Relaxed structures from a DFT study of an N vacancy near the interface of Al2O3 on GaN(0001)

They can include metastable forms and reference structures, such as a clean host or a free molecule. Learned potentials proposed many of the starting structures, and made any amorphous part.

A periodic cell (Al52Ga75H4N74O79, charge -2, net moment 1 μB), relaxed in r2SCAN:
284
Lattice="11.4785 0 0 -0.4415 11.47 0 -0.3313 -0.3754 23.6772" pbc="T T T"
N 7.848 5.514 0.03
N 8.738 2.477 0.113
N 2.509 4.037 0.099
N 10.957 4.816 0.141
N 6.935 8.57 0.141
N 6.525 0.182 0.234
N 0.325 1.724 0.183
N 4.723 6.287 0.183
N 1.66 7.092 0.231
N 10.005 7.85 0.245
N 3.881 9.371 0.197
N 9.14 10.909 0.27
Ga 5.148 1.499 0.682
Ga 2.147 2.217 0.717
Ga 7.347 3.755 0.686
Ga 2.527 10.646 0.746
Ga 10.471 3.042 0.795
Ga 4.303 4.484 0.772
Ga 9.565 6.026 0.808
Ga 6.538 6.766 0.784
Ga 0.305 8.401 0.764
Ga 5.641 9.837 0.848
Ga 10.951 11.372 0.786
Ga 8.286 0.751 0.858
Ga 1.22 5.295 0.858
Ga 3.437 7.584 0.865
Ga 8.66 9.102 0.874
N 0.254 8.446 2.646
N 11.368 -0.036 2.719
N 5.179 1.453 2.662
N 2.109 2.226 2.675
N 10.505 3.022 2.739
N 7.394 3.745 2.673
N 4.31 4.496 2.718
N 9.608 6.036 2.747
N 6.514 6.797 2.733
N 2.53 10.637 2.7
N 8.272 0.716 2.78
N 1.241 5.346 2.797
N 3.371 7.559 2.797
N 8.678 9.123 2.788
N 5.611 9.857 2.778
Ga 5.642 3.221 3.346
Ga 6.493 0.186 3.38
Ga 3.426 0.945 3.352
Ga 0.349 1.734 3.37
Ga 8.733 2.508 3.384
Ga 2.545 4.008 3.385
Ga 10.972 4.803 3.436
Ga 7.841 5.514 3.371
Ga 4.736 6.284 3.381
Ga 10.025 7.841 3.361
Ga 6.931 8.578 3.416
Ga 3.828 9.335 3.42
Ga 0.766 10.164 3.371
Ga 9.167 10.905 3.392
Ga 1.523 7.213 3.548
N 6.516 0.14 5.326
N 3.447 0.887 5.307
N 0.358 1.701 5.324
N 8.783 2.477 5.337
N 5.687 3.185 5.302
N 2.604 3.902 5.321
N 7.896 5.502 5.319
N 4.827 6.233 5.315
N 10.027 7.82 5.308
N 0.772 10.153 5.311
N 9.182 10.885 5.337
N 11.076 4.811 5.386
N 6.963 8.577 5.354
N 3.814 9.222 5.365
Ga 0.43 8.251 5.722
Ga 4.355 4.457 5.932
Ga 11.387 -0.078 5.986
Ga 8.292 0.68 5.958
Ga 5.199 1.416 5.954
Ga 2.127 2.161 5.976
Ga 10.567 3.011 5.987
Ga 7.44 3.729 5.959
Ga 9.671 6.027 5.96
Ga 6.562 6.777 5.953
Ga 3.308 7.303 6.021
Ga 8.746 9.096 5.969
Ga 5.59 9.81 5.965
Ga 2.547 10.569 5.964
Ga 1.48 5.366 6.066
N 0.401 8.26 7.813
N -0.059 -0.117 7.946
N 8.307 0.655 7.916
N 5.192 1.428 7.907
N 2.119 2.168 7.945
N 7.436 3.723 7.915
N 4.34 4.482 7.889
N 9.634 6 7.918
N 6.567 6.792 7.905
N 8.786 9.076 7.922
N 5.65 9.861 7.917
N 2.554 10.602 7.921
N 10.537 2.931 7.953
N 3.469 7.553 7.982
N 1.238 5.205 8.067
Ga 8.759 2.433 8.539
Ga 5.659 3.21 8.512
Ga 4.799 6.271 8.507
Ga 10.121 7.774 8.524
Ga 6.999 8.596 8.511
Ga 3.884 9.34 8.544
Ga 0.808 10.029 8.55
Ga 6.53 0.18 8.552
Ga 3.438 0.898 8.582
Ga 0.37 1.647 8.627
Ga 2.601 3.938 8.57
Ga 10.926 4.724 8.589
Ga 7.873 5.515 8.555
Ga 1.7 7.026 8.573
Ga 9.21 10.864 8.566
N 5.654 3.233 10.446
N 4.805 6.294 10.436
N 6.507 0.231 10.508
N 3.418 0.903 10.547
N 8.756 2.431 10.487
N 2.63 3.945 10.54
N 7.834 5.518 10.527
N 10.099 7.739 10.51
N 7.008 8.647 10.451
N 3.873 9.363 10.497
N 0.816 9.992 10.547
N 9.233 10.871 10.518
N 0.364 1.616 10.635
N 10.883 4.723 10.579
N 1.711 7.013 10.58
Ga 7.414 3.704 11.05
Ga 1.241 5.193 10.989
Ga 10.49 2.908 11.141
Ga 4.398 4.535 11.083
Ga 6.531 6.852 11.069
Ga 3.504 7.569 11.077
Ga 8.8 9.088 11.062
Ga 5.651 9.906 11.057
Ga 8.299 0.647 11.175
Ga 5.164 1.5 11.17
Ga 2.141 2.188 11.212
Ga 0.357 8.221 11.241
Ga 2.547 10.591 11.196
Ga 9.556 6.01 11.262
Ga -0.49 11.248 11.27
H 8.333 0.59 12.71
O 1.114 5.011 12.839
O 6.585 7.376 12.839
O 7.325 3.363 12.884
O 4.782 4.77 12.937
O 3.885 7.503 12.893
O 9.085 8.956 12.907
O 5.356 9.991 12.883
O 4.809 1.922 12.954
O 1.84 2.433 13.059
O 10.403 2.986 13.096
O 9.033 6.134 13.137
O -0.235 10.694 13.081
O 2.565 10.84 13.099
O 0.227 7.851 13.171
Al 8.144 7.675 13.648
Al 5.61 3.303 13.744
Al 0.517 3.575 13.782
Al 5.297 8.375 13.799
Al 8.738 2.901 13.882
Al 4.026 6.064 13.919
Al 0.839 6.368 13.922
Al 4.182 10.887 13.925
Al 10.575 9.199 14.049
Al 1.132 11.148 14.289
Al 2.839 2.404 14.539
O 8.641 1.334 14.755
O -0.295 5.244 14.828
O 2.422 6.199 14.765
Al 9.336 5.74 14.907
O 6.966 8.62 14.85
O 5.521 0.465 15.021
O 4.114 3.59 15.008
O 4.25 9.416 14.97
O 0.403 0.795 15.145
O 5.079 6.854 15.068
O 9.645 7.629 15.104
O 3.024 0.76 15.247
O 6.639 2.98 15.239
O 8.973 4.018 15.186
O 0.714 9.647 15.235
O 9.437 10.244 15.202
Al 10.135 0.5 15.351
O 1.35 3.156 15.369
Al 7.011 1.177 15.592
O 7.523 5.94 15.66
Al 7.958 9.641 15.936
Al 6.497 7.32 16.122
Al 7.458 4.222 16.293
Al 4.482 0.845 16.506
Al 2.408 6.491 16.511
Al 0.615 1.961 16.62
Al -0.174 5.052 16.627
O 7.248 11.093 16.555
Al 4.344 3.966 16.731
Al 4.059 9.16 16.658
O 10.319 1.414 16.838
O 2.568 8.221 16.843
O 0.745 6.462 16.937
Al 0.973 9.136 16.891
O 9.721 5.832 16.958
Al 9.619 7.616 17.013
O 7.966 8.276 17.08
O 6.138 1.438 17.21
O 3.813 2.377 17.302
O 5.321 8.062 17.344
O 5.921 4.526 17.377
O 3.233 5.222 17.411
O 10.766 8.908 17.434
O -0.059 3.532 17.499
O 3.965 10.755 17.457
O 8.503 3.822 17.772
Al 9.584 2.473 18.012
Al 7.149 0.375 18.077
O 1.484 1.38 18.093
O 1.551 9.876 18.472
O 8.493 1.209 18.745
Al 9.054 5.367 18.692
Al 3.323 2.346 19
O 9.686 7.239 19
Al 5.057 7.688 19.059
Al 10.246 9.304 19.12
Al 1.515 -0.004 19.201
Al 5.888 4.655 19.207
O 2.122 3.688 19.322
O 8.654 10.135 19.322
O 5.894 10.814 19.251
O -0.648 11.021 19.312
Al 0.302 3.483 19.39
O 10.712 4.977 19.415
Al 2.922 5.329 19.376
O 4.64 6.022 19.409
O 3.735 8.825 19.403
Al 4.078 10.665 19.359
O 10.565 2.202 19.506
O 1.677 6.655 19.466
O 3.395 0.623 19.591
Al 1.937 8.46 19.646
Al 9.848 0.514 19.673
O 4.807 3.291 19.681
O 7.532 5.215 19.704
Al -0.197 6.676 19.803
O 6.48 8.109 19.929
Al 7.096 9.699 19.862
O 0.11 8.51 20.062
O 1.571 -0.251 21.114
O 6.732 2.126 21.338
O 0.531 3.656 21.307
O 3.038 5.143 21.299
O 3.96 10.631 21.32
O 9.3 0.642 21.4
O 3.381 2.31 21.538
O 5.789 4.801 21.53
O 10.763 6.329 21.536
O 2.027 8.679 21.457
Al 5.234 2.965 21.582
O 8.967 3.878 21.583
O 7.224 9.771 21.626
Al 3.152 0.477 21.683
Al 7.591 5.145 21.665
O 7.991 6.936 21.701
O 4.802 7.656 21.731
O 9.998 9.279 21.692
Al 0.461 9.624 21.745
Al 8.345 2.155 21.908
Al 2.219 3.666 21.9
Al 10.607 4.541 21.95
Al 6.605 8.084 21.892
Al 4.456 5.914 22.008
Al 3.643 9.018 22.03
Al 9.599 7.54 22.109
Al 8.746 10.494 22.139
H -0.028 1.341 22.839
H 6.229 -0.232 22.891
H 1.357 6.711 22.889
N 3.081 0.533 23.643
N 5.248 2.883 23.641
N 0.446 9.761 23.664

A periodic cell (Al52Ga75H4N74O79, charge -1), relaxed in r2SCAN:
284
Lattice="11.4785 0 0 -0.4415 11.47 0 -0.3313 -0.3754 23.6772" pbc="T T T"
N 7.846 5.514 0.039
N 8.737 2.477 0.12
N 2.508 4.037 0.105
N 10.956 4.816 0.145
N 6.933 8.57 0.147
N 6.524 0.181 0.243
N 0.323 1.724 0.192
N 4.721 6.286 0.189
N 1.658 7.093 0.237
N 3.879 9.371 0.201
N 10.002 7.849 0.251
N 9.137 10.91 0.275
Ga 5.147 1.498 0.684
Ga 2.147 2.218 0.718
Ga 7.346 3.755 0.687
Ga 2.526 10.645 0.747
Ga 10.469 3.044 0.797
Ga 4.302 4.484 0.773
Ga 9.564 6.026 0.808
Ga 6.537 6.766 0.784
Ga 0.302 8.402 0.764
Ga 5.638 9.836 0.849
Ga 10.948 11.371 0.787
Ga 8.285 0.751 0.86
Ga 1.219 5.295 0.858
Ga 3.436 7.584 0.865
Ga 8.658 9.103 0.874
N 0.254 8.444 2.649
N 11.367 -0.036 2.722
N 5.179 1.451 2.667
N 2.109 2.226 2.678
N 10.506 3.024 2.744
N 7.395 3.743 2.679
N 4.31 4.494 2.721
N 6.514 6.796 2.736
N 2.53 10.635 2.704
N 8.271 0.716 2.784
N 1.242 5.347 2.802
N 9.609 6.035 2.752
N 3.37 7.556 2.802
N 8.676 9.123 2.79
N 5.608 9.855 2.783
Ga 5.643 3.22 3.345
Ga 6.492 0.184 3.38
Ga 3.426 0.944 3.351
Ga 0.349 1.734 3.37
Ga 8.734 2.508 3.384
Ga 2.546 4.007 3.384
Ga 10.973 4.804 3.436
Ga 7.84 5.514 3.37
Ga 4.737 6.282 3.378
Ga 10.022 7.841 3.358
Ga 6.93 8.577 3.415
Ga 3.826 9.332 3.418
Ga 0.764 10.164 3.369
Ga 9.166 10.905 3.391
Ga 1.523 7.214 3.538
N 6.515 0.136 5.327
N 3.447 0.882 5.307
N 0.359 1.703 5.324
N 8.787 2.478 5.338
N 5.691 3.181 5.302
N 2.608 3.895 5.32
N 7.901 5.501 5.319
N 4.832 6.227 5.314
N 10.025 7.822 5.306
N 0.769 10.157 5.31
N 9.181 10.886 5.336
N 11.086 4.818 5.388
N 6.962 8.575 5.353
N 3.806 9.21 5.366
Ga 0.418 8.263 5.722
Ga 4.36 4.451 5.93
Ga 11.385 -0.075 5.986
Ga 8.293 0.679 5.957
Ga 5.199 1.414 5.953
Ga 2.129 2.156 5.977
Ga 10.573 3.014 5.988
Ga 7.442 3.729 5.958
Ga 9.674 6.03 5.96
Ga 6.566 6.775 5.952
Ga 3.317 7.285 6.026
Ga 8.743 9.097 5.967
Ga 5.588 9.804 5.964
Ga 2.544 10.566 5.965
Ga 1.497 5.356 6.07
N 0.401 8.261 7.81
N -0.059 -0.116 7.943
N 8.307 0.655 7.912
N 5.192 1.427 7.903
N 2.119 2.168 7.944
N 10.539 2.933 7.95
N 7.438 3.723 7.911
N 4.341 4.48 7.884
N 9.634 6 7.915
N 6.568 6.791 7.901
N 8.786 9.076 7.918
N 5.649 9.86 7.912
N 2.553 10.602 7.919
N 3.467 7.551 7.977
N 1.241 5.207 8.061
Ga 6.529 0.179 8.549
Ga 8.76 2.433 8.538
Ga 5.66 3.208 8.509
Ga 4.801 6.269 8.506
Ga 10.12 7.774 8.524
Ga 6.999 8.595 8.51
Ga 3.883 9.339 8.542
Ga 3.439 0.898 8.582
Ga 0.371 1.647 8.626
Ga 2.604 3.938 8.57
Ga 10.927 4.727 8.588
Ga 7.874 5.514 8.554
Ga 1.699 7.027 8.574
Ga 0.807 10.03 8.55
Ga 9.21 10.864 8.565
N 5.654 3.233 10.439
N 4.805 6.294 10.431
N 7.008 8.647 10.446
N 6.508 0.23 10.501
N 3.417 0.904 10.543
N 8.758 2.432 10.482
N 2.629 3.946 10.535
N 7.835 5.518 10.522
N 10.099 7.74 10.505
N 3.872 9.363 10.491
N 0.815 9.993 10.543
N 9.232 10.871 10.514
N 0.365 1.618 10.63
N 10.884 4.724 10.573
N 1.711 7.014 10.574
Ga 7.414 3.703 11.048
Ga 1.242 5.195 10.991
Ga 10.491 2.909 11.142
Ga 4.4 4.535 11.081
Ga 6.532 6.852 11.07
Ga 3.506 7.569 11.076
Ga 8.799 9.089 11.063
Ga 5.651 9.906 11.057
Ga 8.299 0.648 11.173
Ga 5.167 1.499 11.165
Ga 2.143 2.188 11.214
Ga 0.356 8.222 11.241
Ga 2.548 10.59 11.195
Ga 9.556 6.011 11.261
Ga -0.491 11.248 11.269
H 8.335 0.591 12.708
O 1.114 5.015 12.836
O 6.589 7.378 12.835
O 4.815 1.917 12.944
O 7.328 3.363 12.877
O 4.783 4.769 12.93
O 3.888 7.502 12.888
O 9.088 8.955 12.902
O 5.353 9.993 12.878
O 1.84 2.436 13.056
O 10.403 2.989 13.088
O 9.04 6.133 13.129
O -0.234 10.699 13.076
O 2.564 10.838 13.09
O 0.229 7.851 13.162
Al 8.149 7.676 13.65
Al 5.61 3.299 13.741
Al 0.515 3.581 13.784
Al 5.299 8.378 13.799
Al 8.737 2.901 13.882
Al 4.031 6.064 13.916
Al 0.842 6.371 13.924
Al 4.18 10.893 13.925
Al 10.576 9.201 14.05
Al 1.134 11.146 14.291
Al 2.834 2.403 14.542
O 8.646 1.333 14.752
O -0.291 5.241 14.825
O 2.427 6.2 14.761
O 6.968 8.622 14.847
Al 9.34 5.739 14.905
O 5.527 0.467 15.017
O 4.116 3.588 15
O 4.251 9.419 14.967
O 5.082 6.856 15.063
O 9.646 7.628 15.098
O 0.408 0.791 15.153
O 3.031 0.753 15.235
O 6.645 2.98 15.231
O 8.977 4.018 15.183
O 0.712 9.64 15.229
O 9.438 10.245 15.2
Al 10.138 0.5 15.357
O 1.35 3.154 15.367
Al 7.016 1.177 15.591
O 7.526 5.942 15.652
Al 7.958 9.643 15.935
Al 6.5 7.321 16.12
Al 7.459 4.224 16.288
Al 4.489 0.845 16.502
Al 2.412 6.495 16.508
Al 0.615 1.967 16.626
Al -0.17 5.059 16.628
O 7.252 11.095 16.557
Al 4.342 3.967 16.725
Al 4.062 9.163 16.656
O 10.321 1.423 16.84
O 2.573 8.224 16.841
O 0.744 6.479 16.92
Al 0.972 9.126 16.888
O 9.723 5.832 16.957
Al 9.618 7.616 17.012
O 7.967 8.276 17.077
O 6.141 1.442 17.207
O 3.812 2.376 17.29
O 5.322 8.062 17.343
O 5.919 4.528 17.37
O 3.229 5.221 17.409
O 10.764 8.91 17.431
O -0.047 3.541 17.502
O 3.967 10.757 17.457
O 8.501 3.825 17.771
Al 9.576 2.472 18.016
Al 7.147 0.376 18.078
O 1.495 1.39 18.102
O 1.549 9.874 18.471
Al 9.051 5.368 18.694
O 8.491 1.208 18.751
Al 3.305 2.34 18.982
O 9.684 7.238 19
Al 5.056 7.688 19.058
Al 10.248 9.309 19.116
Al 1.516 -0.006 19.203
Al 5.883 4.652 19.199
O 2.12 3.689 19.331
O 8.657 10.135 19.335
O 5.894 10.815 19.254
O -0.648 11.025 19.31
Al 0.3 3.486 19.392
O 10.706 4.977 19.425
Al 2.92 5.329 19.377
O 4.638 6.022 19.41
O 3.734 8.826 19.411
Al 4.078 10.666 19.36
O 10.563 2.205 19.508
O 1.671 6.655 19.464
O 3.393 0.623 19.598
Al 1.934 8.46 19.647
Al 9.848 0.515 19.678
O 4.799 3.289 19.678
O 7.527 5.21 19.706
Al -0.202 6.677 19.807
O 6.476 8.11 19.934
Al 7.094 9.7 19.865
O 0.105 8.514 20.067
O 1.569 -0.251 21.12
O 6.728 2.123 21.349
O 0.528 3.653 21.314
O 3.033 5.146 21.305
O 3.96 10.632 21.328
O 9.303 0.644 21.407
O 5.785 4.797 21.54
O 10.761 6.331 21.543
O 2.023 8.676 21.462
O 3.384 2.31 21.554
Al 5.228 2.964 21.575
O 8.963 3.878 21.591
O 7.221 9.772 21.632
Al 3.151 0.477 21.683
Al 7.586 5.143 21.662
O 7.987 6.934 21.709
O 4.801 7.656 21.74
O 9.999 9.279 21.707
Al 0.458 9.623 21.747
Al 8.343 2.155 21.911
Al 2.219 3.666 21.9
Al 10.604 4.541 21.948
Al 6.602 8.084 21.893
Al 4.454 5.914 22.009
Al 3.641 9.017 22.029
Al 9.596 7.54 22.112
Al 8.743 10.494 22.14
H -0.031 1.343 22.848
H 6.229 -0.234 22.899
H 1.355 6.712 22.895
N 3.079 0.532 23.652
N 5.248 2.881 23.653
N 0.445 9.762 23.671

A periodic cell (Al52Ga75H4N74O79, net moment 1 μB), relaxed in r2SCAN:
284
Lattice="11.4785 0 0 -0.4415 11.47 0 -0.3313 -0.3754 23.6772" pbc="T T T"
N 7.854 5.508 0.042
N 0.786 10.116 0.018
N 8.74 2.47 0.116
N 2.516 4.027 0.098
N 10.957 4.805 0.14
N 6.532 0.179 0.237
N 0.331 1.71 0.192
N 4.734 6.279 0.182
N 1.671 7.081 0.248
N 6.949 8.565 0.151
N 3.892 9.37 0.197
N 10.025 7.843 0.275
N 9.146 10.902 0.281
Ga 5.154 1.494 0.676
Ga 2.154 2.209 0.708
Ga 7.351 3.748 0.678
Ga 2.537 10.64 0.742
Ga 10.473 3.029 0.782
Ga 4.309 4.477 0.76
Ga 1.223 5.275 0.831
Ga 9.569 6.016 0.805
Ga 6.547 6.76 0.776
Ga 3.46 7.582 0.836
Ga 0.322 8.383 0.794
Ga 5.655 9.835 0.836
Ga 10.957 11.358 0.789
Ga 8.293 0.745 0.853
Ga 8.671 9.097 0.878
N 5.184 1.448 2.665
N 2.111 2.22 2.676
N 10.508 3.003 2.735
N 7.398 3.737 2.677
N 4.31 4.493 2.717
N 6.521 6.793 2.735
N 0.304 8.392 2.712
N 2.537 10.633 2.706
N 10.941 11.407 2.73
N 8.281 0.707 2.781
N 1.239 5.32 2.788
N 9.611 6.026 2.755
N 3.403 7.563 2.783
N 8.702 9.108 2.8
N 5.629 9.857 2.773
Ga 3.431 0.945 3.344
Ga 5.645 3.218 3.336
Ga 6.502 0.187 3.371
Ga 0.353 1.719 3.363
Ga 8.732 2.499 3.376
Ga 2.552 3.994 3.369
Ga 10.957 4.78 3.412
Ga 7.839 5.506 3.363
Ga 4.751 6.275 3.36
Ga 10.038 7.822 3.369
Ga 6.944 8.573 3.407
Ga 3.85 9.352 3.39
Ga 0.782 10.146 3.381
Ga 9.174 10.897 3.392
Ga 1.603 7.143 3.46
N 6.516 0.154 5.321
N 3.438 0.911 5.303
N 0.356 1.694 5.32
N 8.768 2.475 5.332
N 5.668 3.203 5.297
N 2.575 3.943 5.319
N 7.871 5.509 5.315
N 4.777 6.259 5.309
N 10.062 7.806 5.32
N 6.97 8.577 5.348
N 3.829 9.272 5.343
N 0.783 10.126 5.325
N 9.187 10.88 5.339
N 11.027 4.791 5.368
Ga 4.339 4.471 5.931
Ga 0.386 8.297 5.865
Ga 11.387 -0.081 5.991
Ga 8.292 0.678 5.959
Ga 5.196 1.43 5.952
Ga 2.117 2.175 5.979
Ga 10.544 2.984 5.987
Ga 7.425 3.731 5.956
Ga 1.359 5.298 6.042
Ga 9.64 6.021 5.966
Ga 6.543 6.785 5.952
Ga 3.363 7.434 5.979
Ga 8.75 9.093 5.971
Ga 5.615 9.832 5.962
Ga 2.55 10.602 5.971
N -0.065 -0.11 7.944
N 8.301 0.657 7.911
N 5.184 1.435 7.898
N 2.108 2.181 7.939
N 10.53 2.938 7.945
N 7.427 3.727 7.905
N 4.327 4.491 7.876
N 9.619 6.006 7.915
N 6.55 6.799 7.895
N 3.435 7.556 7.926
N 0.38 8.278 7.861
N 8.778 9.078 7.918
N 5.639 9.865 7.906
N 2.544 10.613 7.918
N 1.228 5.23 8.014
Ga 8.748 2.438 8.541
Ga 5.649 3.217 8.508
Ga 4.782 6.279 8.495
Ga 6.989 8.602 8.512
Ga 3.872 9.349 8.539
Ga 6.521 0.187 8.553
Ga 3.433 0.913 8.585
Ga 0.361 1.654 8.632
Ga 2.591 3.951 8.562
Ga 10.91 4.732 8.59
Ga 7.855 5.517 8.557
Ga 1.686 7.035 8.586
Ga 10.091 7.775 8.555
Ga 0.802 10.055 8.582
Ga 9.202 10.868 8.573
N 5.643 3.242 10.434
N 4.79 6.307 10.416
N 6.999 8.653 10.443
N 6.498 0.236 10.5
N 3.409 0.912 10.54
N 8.749 2.438 10.48
N 2.615 3.958 10.52
N 7.824 5.523 10.519
N 10.087 7.744 10.517
N 3.862 9.363 10.48
N 9.225 10.876 10.517
N 0.356 1.623 10.628
N 10.88 4.73 10.565
N 1.703 7.018 10.567
N 0.809 10.001 10.555
Ga 7.404 3.708 11.05
Ga 1.233 5.201 11.003
Ga 10.483 2.914 11.146
Ga 4.389 4.544 11.076
Ga 6.52 6.858 11.07
Ga 3.497 7.576 11.085
Ga 8.786 9.096 11.077
Ga 5.642 9.911 11.059
Ga 8.289 0.655 11.176
Ga 5.158 1.508 11.168
Ga 2.134 2.197 11.213
Ga 2.544 10.598 11.201
Ga 9.545 6.014 11.27
Ga 0.347 8.227 11.251
Ga -0.501 11.256 11.284
H 8.323 0.595 12.71
O 1.109 5.024 12.837
O 6.585 7.382 12.832
O 4.804 1.928 12.942
O 7.324 3.365 12.875
O 4.781 4.775 12.919
O 3.883 7.502 12.889
O 9.083 8.956 12.909
O 5.341 9.993 12.874
O 1.838 2.447 13.051
O 10.399 2.997 13.084
O 9.038 6.131 13.129
O -0.239 10.701 13.081
O 2.561 10.835 13.088
O 0.229 7.851 13.16
Al 5.609 3.305 13.742
Al 8.144 7.673 13.656
Al 0.511 3.588 13.791
Al 5.296 8.379 13.804
Al 8.732 2.902 13.885
Al 4.029 6.062 13.919
Al 0.842 6.376 13.934
Al 4.173 10.894 13.931
Al 10.573 9.2 14.062
Al 1.134 11.143 14.297
Al 2.839 2.404 14.536
O 8.651 1.332 14.75
O -0.289 5.236 14.826
O 2.428 6.199 14.763
O 6.967 8.622 14.848
Al 9.341 5.738 14.909
O 5.533 0.469 15.012
O 4.117 3.599 14.993
O 4.25 9.421 14.969
O 5.083 6.857 15.061
O 9.651 7.626 15.098
O 3.039 0.749 15.222
O 0.413 0.788 15.162
O 6.649 2.98 15.227
O 8.979 4.017 15.185
O 0.712 9.633 15.229
O 9.439 10.245 15.206
Al 10.141 0.5 15.363
O 1.354 3.151 15.366
Al 7.021 1.176 15.59
O 7.529 5.943 15.648
Al 7.958 9.643 15.938
Al 6.501 7.32 16.123
Al 7.461 4.224 16.288
Al 4.496 0.844 16.499
Al 2.417 6.496 16.51
Al 0.619 1.971 16.631
Al -0.165 5.062 16.631
O 7.255 11.097 16.559
Al 4.343 3.969 16.722
Al 4.067 9.164 16.659
O 10.324 1.43 16.843
O 2.58 8.223 16.846
O 0.745 6.489 16.911
Al 0.975 9.117 16.889
O 9.726 5.831 16.959
Al 9.621 7.615 17.015
O 7.969 8.274 17.078
O 6.144 1.444 17.206
O 3.813 2.375 17.28
O 5.326 8.061 17.346
O 5.92 4.531 17.366
O 3.23 5.22 17.413
O 10.766 8.909 17.433
O -0.034 3.548 17.507
O 3.971 10.758 17.459
O 8.501 3.825 17.773
Al 9.57 2.469 18.022
Al 7.147 0.377 18.079
O 1.506 1.395 18.109
O 1.552 9.869 18.474
Al 9.054 5.367 18.696
O 8.492 1.203 18.757
Al 3.294 2.332 18.967
O 9.69 7.234 19.003
Al 5.063 7.686 19.061
Al 10.257 9.309 19.115
Al 1.522 -0.011 19.206
Al 5.886 4.647 19.194
O 2.124 3.687 19.341
O 8.668 10.132 19.35
O 5.899 10.81 19.254
O -0.64 11.026 19.31
Al 0.302 3.482 19.392
O 10.704 4.972 19.442
Al 2.923 5.328 19.376
O 4.642 6.02 19.419
O 3.74 8.823 19.422
Al 4.084 10.664 19.36
O 10.563 2.204 19.509
O 1.672 6.652 19.464
O 3.392 0.619 19.603
Al 1.938 8.457 19.65
Al 9.854 0.512 19.68
O 4.799 3.284 19.672
O 7.528 5.211 19.707
Al -0.199 6.676 19.813
O 6.486 8.106 19.939
Al 7.101 9.698 19.868
O 0.108 8.513 20.075
O 1.572 -0.261 21.132
O 6.729 2.109 21.348
O 0.531 3.64 21.318
O 3.036 5.145 21.307
O 3.968 10.632 21.33
O 9.312 0.64 21.412
O 5.794 4.787 21.541
O 2.03 8.666 21.47
O 3.394 2.303 21.56
Al 5.231 2.956 21.559
O 8.962 3.872 21.591
O 10.774 6.329 21.555
O 7.229 9.769 21.638
Al 3.157 0.472 21.677
Al 7.592 5.139 21.652
O 8.004 6.929 21.721
O 4.815 7.652 21.747
O 10.012 9.274 21.73
Al 0.465 9.61 21.754
Al 8.345 2.147 21.904
Al 2.225 3.659 21.885
Al 10.606 4.535 21.934
Al 6.616 8.079 21.89
Al 4.465 5.908 21.995
Al 3.652 9.014 22.018
Al 9.612 7.536 22.128
Al 8.752 10.489 22.141
H -0.023 1.322 22.848
H 6.237 -0.232 22.894
H 1.351 6.714 22.904
N 3.085 0.525 23.653
N 5.255 2.876 23.654
